Relaxed surfaces of FeInMn2PdRh3 (Pmn21)

Miller indices refer to the conventional cell with roughly a = 4.4 Å, b = 8.8 Å, c = 6.2 Å. A slab's termination, or an adsorbate's site, needn't be the most stable one. Unless it was free, the lattice is the bulk crystal's, which may come from another functional.

A (010) slab (2 Fe, 2 In, 4 Mn, 2 Pd and 6 Rh atoms, net moment 26.3 μB), relaxed in RPBE:
16
Lattice="4.3857 0 0 0 6.355 0 0 0 20.9159" pbc="T T F"
In 2.193 4.728 6.932
Pd 0 0.069 7.275
Fe 2.193 1.658 7.325
Rh 0 3.084 7.335
Rh 2.193 0.021 9.34
Mn 0 1.602 9.43
Rh 2.193 3.154 9.39
Mn 0 4.742 9.381
Mn 2.193 1.565 11.535
Mn 2.193 4.78 11.486
Rh 0 6.331 11.526
Rh 0 3.198 11.576
Pd 2.193 3.247 13.641
Fe 0 4.835 13.591
Rh 2.193 6.262 13.581
In 0 1.551 13.984

A (010) slab with O added as an adsorbate (4 Fe, 4 In, 8 Mn, 1 O, 4 Pd and 12 Rh atoms, net moment 52 μB), relaxed in RPBE with the first 16 atoms held:
33
Lattice="4.3857 6.355 0 -4.3857 6.355 0 0 0 20.9159" pbc="T T F"
In -2.193 4.728 5.682
In 2.193 4.728 5.682
Pd 0 0.069 6.025
Pd 0 6.424 6.025
Rh 0 3.084 6.085
Fe -2.193 8.013 6.075
Fe 2.193 8.013 6.075
Rh 0 9.439 6.085
Mn 0 4.742 8.131
Rh -2.193 6.376 8.09
Rh 2.193 6.376 8.09
Rh -2.193 9.509 8.14
Rh 2.193 9.509 8.14
Mn 0 11.097 8.131
Mn 0 1.602 8.18
Mn 0 7.957 8.18
Mn -2.194 4.781 10.22
Mn 2.182 4.783 10.227
Rh -0.009 3.219 10.331
Rh -0.007 6.319 10.28
Rh 4.368 6.33 10.271
Mn -2.204 7.915 10.263
Mn 2.196 7.905 10.299
Rh 0.002 9.556 10.309
Rh -2.248 6.264 12.285
Fe 0.008 11.165 12.338
Pd 2.185 3.213 12.365
Pd -2.193 3.261 12.381
Fe -0.015 4.834 12.443
Rh 2.291 6.181 12.356
In -0.006 1.562 12.716
In -0.023 7.944 12.707
O 0.711 5.962 13.678

A (010) slab with O added as an adsorbate (4 Fe, 4 In, 8 Mn, 1 O, 4 Pd and 12 Rh atoms, net moment 52 μB), relaxed in RPBE with the first 16 atoms held:
33
Lattice="4.3857 6.355 0 -4.3857 6.355 0 0 0 20.9159" pbc="T T F"
In -2.193 4.728 5.682
In 2.193 4.728 5.682
Pd 0 0.069 6.025
Pd 0 6.424 6.025
Rh 0 3.084 6.085
Fe -2.193 8.013 6.075
Fe 2.193 8.013 6.075
Rh 0 9.439 6.085
Mn 0 4.742 8.131
Rh -2.193 6.376 8.09
Rh 2.193 6.376 8.09
Rh -2.193 9.509 8.14
Rh 2.193 9.509 8.14
Mn 0 11.097 8.131
Mn 0 1.602 8.18
Mn 0 7.957 8.18
Mn -2.182 4.779 10.225
Mn 2.182 4.779 10.225
Rh 0 3.205 10.303
Rh 0 6.321 10.273
Mn -2.192 7.924 10.282
Mn 2.192 7.924 10.282
Rh 0 9.555 10.334
Rh 0 12.679 10.266
Rh -2.197 6.269 12.31
Rh 2.197 6.269 12.31
Fe 0 4.81 12.414
Pd -2.114 9.615 12.384
Pd 2.114 9.615 12.384
Fe 0 11.222 12.353
In 0 1.553 12.741
In 0 7.88 12.725
O 0 3.601 13.709

A (010) slab (4 Fe, 4 In, 8 Mn, 4 Pd and 12 Rh atoms, net moment 52.6 μB), relaxed in RPBE with the first 16 atoms held:
32
Lattice="4.3857 6.355 0 -4.3857 6.355 0 0 0 20.9159" pbc="T T F"
In -2.193 4.728 5.682
In 2.193 4.728 5.682
Pd 0 0.069 6.025
Pd 0 6.424 6.025
Rh 0 3.084 6.085
Fe -2.193 8.013 6.075
Fe 2.193 8.013 6.075
Rh 0 9.439 6.085
Mn 0 4.742 8.131
Rh -2.193 6.376 8.09
Rh 2.193 6.376 8.09
Rh -2.193 9.509 8.14
Rh 2.193 9.509 8.14
Mn 0 11.097 8.131
Mn 0 1.602 8.18
Mn 0 7.957 8.18
Mn -2.193 4.779 10.237
Mn 2.193 4.779 10.237
Rh 0 3.197 10.327
Rh 0 6.331 10.276
Mn -2.192 7.918 10.286
Mn 2.193 7.918 10.286
Rh 0 9.552 10.326
Rh 0 12.687 10.275
Fe 0 4.836 12.341
Rh -2.192 6.26 12.331
Rh 2.192 6.259 12.332
Fe 0.001 11.189 12.339
Pd -2.192 3.245 12.394
Pd 2.192 3.246 12.393
In 0 1.549 12.734
In -0.001 7.907 12.738
